Relaxed structures: Fm-3m K2O(110) on P-4m2 AlGaAs2(100) [zincblende (110)]

3 cells of K2O(110) on 4 of AlGaAs2(100), with [1-1-2] along [010]; the film is strained by +3.4% and +3.1% in the plane and −2.4% along its normal. The learned potential PET-MAD placed the film on the substrate, for up to three pairs of terminations. DFT then relaxed up to 6 Å on each side of the interface, with the rest of the substrate held and the rest of the film rigid, and the same atoms of each slab alone.

The interface (24 Al, 48 As, 24 Ga, 54 K and 27 O atoms), relaxed in r2SCAN+rVV10:
177
Lattice="7.9918 0 0 0 11.3438 0 0 0 56" pbc="T T F"
As 1.995 4.082 6.936
As 5.991 4.082 6.936
As 1.995 9.754 6.936
As 5.991 9.754 6.936
Ga 3.993 5.254 7.628
Ga 7.989 5.254 7.628
Ga 3.993 10.925 7.628
Ga 7.989 10.925 7.628
Al 1.998 2.847 9.068
Al 5.994 2.847 9.068
Al 1.998 8.518 9.068
Al 5.994 8.518 9.068
As 3.994 1.431 9.185
As 7.99 1.431 9.185
As 3.994 7.103 9.185
As 7.99 7.103 9.185
As 2.001 4.216 11.14
As 5.997 4.216 11.14
As 2.001 9.888 11.14
As 5.997 9.888 11.14
Ga 0.004 5.654 11.184
Ga 3.999 5.654 11.184
Ga 0.004 11.325 11.184
Ga 3.999 11.325 11.184
As 0 1.421 13.162
As 3.996 1.421 13.162
Al 1.998 2.836 13.162
Al 5.994 2.836 13.162
As 0 7.093 13.162
As 3.996 7.093 13.162
Al 1.998 8.508 13.162
Al 5.994 8.508 13.162
Ga 0 0 15.16
Ga 3.996 0 15.16
As 1.998 4.251 15.16
As 5.994 4.251 15.16
Ga 0 5.672 15.16
Ga 3.996 5.672 15.16
As 1.998 9.923 15.16
As 5.994 9.923 15.16
As 0 1.421 17.158
As 3.996 1.421 17.158
Al 1.998 2.836 17.158
Al 5.994 2.836 17.158
As 0 7.093 17.158
As 3.996 7.093 17.158
Al 1.998 8.508 17.158
Al 5.994 8.508 17.158
Ga 0 0 19.156
Ga 3.996 0 19.156
As 1.998 4.251 19.156
As 5.994 4.251 19.156
Ga 0 5.672 19.156
Ga 3.996 5.672 19.156
As 1.998 9.923 19.156
As 5.994 9.923 19.156
As 0 1.421 21.154
As 3.996 1.421 21.154
Al 1.998 2.836 21.154
Al 5.994 2.836 21.154
As 0 7.093 21.154
As 3.996 7.093 21.154
Al 1.998 8.508 21.154
Al 5.994 8.508 21.154
Ga 0 0 23.152
Ga 3.996 0 23.152
As 1.998 4.251 23.152
As 5.994 4.251 23.152
Ga 0 5.672 23.152
Ga 3.996 5.672 23.152
As 1.998 9.923 23.152
As 5.994 9.923 23.152
As 0.002 1.428 25.143
As 4.015 1.426 25.145
Al 2.006 2.828 25.121
As 3.979 7.072 25.145
As 7.978 7.08 25.139
Al 5.976 8.502 25.12
Al 6.005 2.864 25.201
Al 1.985 8.508 25.178
Ga 3.931 0.014 27.147
As 1.99 4.271 27.128
Ga 4.052 5.644 27.147
As 6 9.989 27.114
Ga 0.027 0.029 27.16
Ga 7.96 5.668 27.15
As 1.981 9.911 27.195
As 6 4.185 27.284
Al 6.154 7.983 28.432
Al 1.879 2.351 28.577
As 4.061 7.071 29.11
As 3.904 1.296 29.247
As 0.158 6.973 29.216
As 7.848 1.263 29.288
Al 2.118 8.6 29.295
Al 5.839 2.765 29.391
K 4.949 10.011 30.81
O 2.301 9.229 30.899
O 5.822 3.312 31.013
K 0.337 3.889 31.43
K 5.793 5.771 31.422
K 1.921 0.412 31.613
K 2.371 6.457 31.73
K 7.887 8.648 31.903
K 6.482 1.347 32.645
O 0.03 6.206 32.6
K 3.992 3.384 33.221
O 6.073 9.935 33.391
K 3.542 8.816 33.535
O 1 2.069 33.586
O 3.803 5.971 33.851
K 6.254 7.008 34.139
K 1.175 4.881 34.289
K 0.35 11.005 34.391
K 4.952 10.812 35.677
K 2.469 1.418 35.758
O 4.992 2.209 35.837
K 7.512 2.982 35.82
O 2.231 9.76 35.81
K 2.46 6.974 35.911
K 5.026 4.922 35.974
K 7.787 8.605 36.117
O 7.647 5.969 36.159
K 6.319 1.239 38.101
O 0.986 2.184 38.101
K 3.647 3.136 38.099
K 0.991 5.021 38.101
O 3.65 5.965 38.101
K 6.311 6.918 38.099
K 3.655 8.802 38.101
O 6.314 9.746 38.101
K 0.983 10.699 38.099
K 2.323 1.239 40.286
O 4.982 2.184 40.286
K 7.643 3.136 40.285
K 4.987 5.021 40.286
O 7.646 5.965 40.286
K 2.315 6.918 40.285
K 7.651 8.802 40.286
O 2.318 9.746 40.286
K 4.979 10.699 40.285
K 6.319 1.239 42.471
O 0.986 2.184 42.471
K 3.647 3.136 42.47
K 0.991 5.021 42.471
O 3.65 5.965 42.471
K 6.311 6.918 42.47
K 3.655 8.802 42.471
O 6.314 9.746 42.471
K 0.983 10.699 42.47
K 2.323 1.239 44.656
O 4.982 2.184 44.657
K 7.643 3.136 44.655
K 4.987 5.021 44.656
O 7.646 5.965 44.657
K 2.315 6.918 44.655
K 7.651 8.802 44.656
O 2.318 9.746 44.657
K 4.979 10.699 44.655
K 6.339 1.224 46.813
K 3.626 3.152 46.814
K 1.011 5.005 46.813
K 6.29 6.933 46.814
K 3.675 8.787 46.813
K 0.962 10.714 46.814
O 0.983 2.186 46.953
O 3.647 5.968 46.953
O 6.311 9.749 46.953
O 4.976 2.175 48.793
O 7.64 5.956 48.793
O 2.312 9.738 48.793
K 2.431 1.163 49.079
K 7.549 3.205 49.077
K 5.095 4.944 49.079
K 2.221 6.986 49.077
K 7.759 8.725 49.079
K 4.885 10.767 49.077

The strained slab of Fm-3m K2O(110) alone (54 K and 27 O atoms), relaxed in r2SCAN+rVV10:
81
Lattice="7.9918 0 0 0 11.3438 0 0 0 30.72" pbc="T T F"
K 2.419 1.172 6.615
K 7.54 3.207 6.615
K 5.083 4.953 6.615
K 2.212 6.988 6.615
K 7.747 8.734 6.615
K 4.875 10.769 6.615
O 4.977 2.188 6.883
O 7.641 5.97 6.883
O 2.313 9.751 6.883
O 0.982 2.191 8.695
O 3.646 5.972 8.695
O 6.31 9.754 8.695
K 3.613 3.16 8.85
K 6.277 6.941 8.85
K 0.949 10.722 8.85
K 6.34 1.223 8.851
K 1.012 5.004 8.851
K 3.676 8.785 8.851
K 2.325 1.238 10.98
O 4.976 2.192 11.028
K 7.628 3.145 10.981
K 4.989 5.019 10.98
O 7.64 5.973 11.028
K 2.3 6.926 10.981
K 7.653 8.8 10.98
O 2.312 9.755 11.028
K 4.964 10.708 10.981
K 6.31 1.245 13.164
O 0.977 2.19 13.164
K 3.638 3.142 13.163
K 0.982 5.027 13.164
O 3.641 5.971 13.164
K 6.302 6.923 13.163
K 3.646 8.808 13.164
O 6.305 9.752 13.164
K 0.974 10.705 13.163
K 2.314 1.245 15.35
O 4.973 2.19 15.35
K 7.634 3.142 15.348
K 4.978 5.027 15.35
O 7.637 5.971 15.35
K 2.306 6.923 15.348
K 7.642 8.808 15.35
O 2.309 9.752 15.35
K 4.97 10.705 15.348
K 6.31 1.245 17.535
O 0.977 2.19 17.535
K 3.638 3.142 17.533
K 0.982 5.027 17.535
O 3.641 5.971 17.535
K 6.302 6.923 17.533
K 3.646 8.808 17.535
O 6.305 9.752 17.535
K 0.974 10.705 17.533
K 2.314 1.245 19.72
O 4.973 2.19 19.72
K 7.634 3.142 19.718
K 4.978 5.027 19.72
O 7.637 5.971 19.72
K 2.306 6.923 19.718
K 7.642 8.808 19.72
O 2.309 9.752 19.72
K 4.97 10.705 19.718
K 6.33 1.23 21.876
K 3.617 3.158 21.878
K 1.002 5.011 21.876
K 6.28 6.939 21.878
K 3.666 8.793 21.876
K 0.953 10.72 21.878
O 0.974 2.192 22.016
O 3.638 5.973 22.016
O 6.302 9.755 22.016
O 4.967 2.181 23.857
O 7.631 5.962 23.857
O 2.303 9.744 23.857
K 2.422 1.169 24.142
K 7.54 3.211 24.14
K 5.086 4.95 24.142
K 2.212 6.992 24.14
K 7.75 8.731 24.142
K 4.876 10.773 24.14

The interface (24 Al, 48 As, 24 Ga, 54 K and 27 O atoms), relaxed in r2SCAN+rVV10:
177
Lattice="7.9918 0 0 0 11.3438 0 0 0 56" pbc="T T F"
As 3.987 1.241 6.933
As 7.983 1.241 6.933
As 3.987 6.913 6.933
As 7.983 6.913 6.933
Al 1.989 2.427 7.59
Al 5.985 2.427 7.59
Al 1.989 8.099 7.59
Al 5.985 8.099 7.59
Ga 0 0.022 9.08
Ga 3.996 0.022 9.08
Ga 0 5.694 9.08
Ga 3.996 5.694 9.08
As 1.997 4.26 9.172
As 5.993 4.26 9.172
As 1.997 9.932 9.172
As 5.993 9.932 9.172
As 3.993 1.405 11.147
As 7.989 1.405 11.147
As 3.993 7.076 11.147
As 7.989 7.076 11.147
Al 1.996 2.828 11.172
Al 5.992 2.828 11.172
Al 1.996 8.499 11.172
Al 5.992 8.499 11.172
Ga 0 0 13.158
Ga 3.996 0 13.158
As 1.998 4.251 13.158
As 5.994 4.251 13.158
Ga 0 5.672 13.158
Ga 3.996 5.672 13.158
As 1.998 9.923 13.158
As 5.994 9.923 13.158
As 0 1.421 15.156
As 3.996 1.421 15.156
Al 1.998 2.836 15.156
Al 5.994 2.836 15.156
As 0 7.093 15.156
As 3.996 7.093 15.156
Al 1.998 8.508 15.156
Al 5.994 8.508 15.156
Ga 0 0 17.154
Ga 3.996 0 17.154
As 1.998 4.251 17.154
As 5.994 4.251 17.154
Ga 0 5.672 17.154
Ga 3.996 5.672 17.154
As 1.998 9.923 17.154
As 5.994 9.923 17.154
As 0 1.421 19.152
As 3.996 1.421 19.152
Al 1.998 2.836 19.152
Al 5.994 2.836 19.152
As 0 7.093 19.152
As 3.996 7.093 19.152
Al 1.998 8.508 19.152
Al 5.994 8.508 19.152
Ga 0 0 21.149
Ga 3.996 0 21.149
As 1.998 4.251 21.149
As 5.994 4.251 21.149
Ga 0 5.672 21.149
Ga 3.996 5.672 21.149
As 1.998 9.923 21.149
As 5.994 9.923 21.149
As 0 1.421 23.148
As 3.996 1.421 23.148
Al 1.998 2.836 23.148
Al 5.994 2.836 23.148
As 0 7.093 23.148
As 3.996 7.093 23.148
Al 1.998 8.508 23.148
Al 5.994 8.508 23.148
As 1.977 4.233 25.144
As 5.986 4.238 25.14
Ga 3.979 5.65 25.106
As 2.022 9.931 25.143
As 5.991 9.927 25.145
Ga 0.008 11.32 25.107
Ga 4.009 0.033 25.197
Ga 7.978 5.676 25.174
As 7.986 1.43 27.112
As 3.991 7.157 27.089
Al 2.041 2.815 27.155
Al 5.972 2.837 27.16
As 7.974 7.103 27.174
Al 1.942 8.535 27.156
Al 6.005 8.542 27.172
As 4.002 1.373 27.269
Ga 4.136 5.191 28.454
Ga 7.886 10.889 28.603
As 2.058 4.221 29.118
As 6.131 4.149 29.203
Ga 0.114 5.763 29.246
As 1.907 9.79 29.258
As 5.865 9.764 29.29
Ga 3.847 11.263 29.343
K 2.923 7.131 30.838
O 0.317 6.412 30.951
O 3.798 0.467 31.065
K 3.807 2.932 31.402
K 6.312 1.005 31.452
K 7.912 8.937 31.631
K 0.364 3.652 31.726
K 5.895 5.819 31.891
O 6.021 3.361 32.58
K 4.44 9.839 32.695
K 1.98 0.57 33.194
O 4.076 7.082 33.402
K 1.536 5.976 33.559
O 6.982 10.569 33.592
O 1.796 3.142 33.851
K 4.253 4.169 34.127
K 7.162 2.05 34.283
K 6.338 8.163 34.407
K 2.957 7.957 35.697
K 5.524 0.136 35.823
O 0.234 6.915 35.818
K 0.48 9.916 35.752
O 3.005 10.697 35.831
K 0.465 4.127 35.921
K 3.031 2.072 35.966
K 5.788 5.755 36.114
O 5.649 3.124 36.155
K 1.651 0.289 38.1
K 6.987 2.173 38.102
O 1.654 3.118 38.102
K 4.315 4.07 38.1
K 1.659 5.955 38.102
O 4.318 6.899 38.102
K 6.979 7.851 38.1
K 4.323 9.736 38.102
O 6.982 10.68 38.102
K 5.647 0.289 40.286
K 2.991 2.173 40.287
O 5.65 3.118 40.287
K 0.319 4.07 40.286
K 5.655 5.955 40.287
O 0.323 6.899 40.287
K 2.983 7.851 40.286
K 0.327 9.736 40.287
O 2.986 10.68 40.287
K 1.651 0.289 42.471
K 6.987 2.173 42.472
O 1.654 3.118 42.472
K 4.315 4.07 42.471
K 1.659 5.955 42.472
O 4.318 6.899 42.472
K 6.979 7.851 42.471
K 4.323 9.736 42.472
O 6.982 10.68 42.472
K 5.647 0.289 44.656
K 2.991 2.173 44.657
O 5.65 3.118 44.657
K 0.319 4.07 44.656
K 5.655 5.955 44.657
O 0.323 6.899 44.657
K 2.983 7.851 44.656
K 0.327 9.736 44.657
O 2.986 10.68 44.657
K 1.63 0.304 46.815
K 7.007 2.158 46.814
K 4.294 4.085 46.815
K 1.679 5.939 46.814
K 6.958 7.867 46.815
K 4.343 9.72 46.814
O 1.651 3.12 46.954
O 4.315 6.901 46.954
O 6.979 10.682 46.954
O 5.644 3.109 48.794
O 0.316 6.89 48.794
O 2.98 10.671 48.794
K 5.553 0.357 49.078
K 3.099 2.096 49.08
K 0.225 4.138 49.078
K 5.763 5.878 49.08
K 2.889 7.92 49.078
K 0.435 9.659 49.08
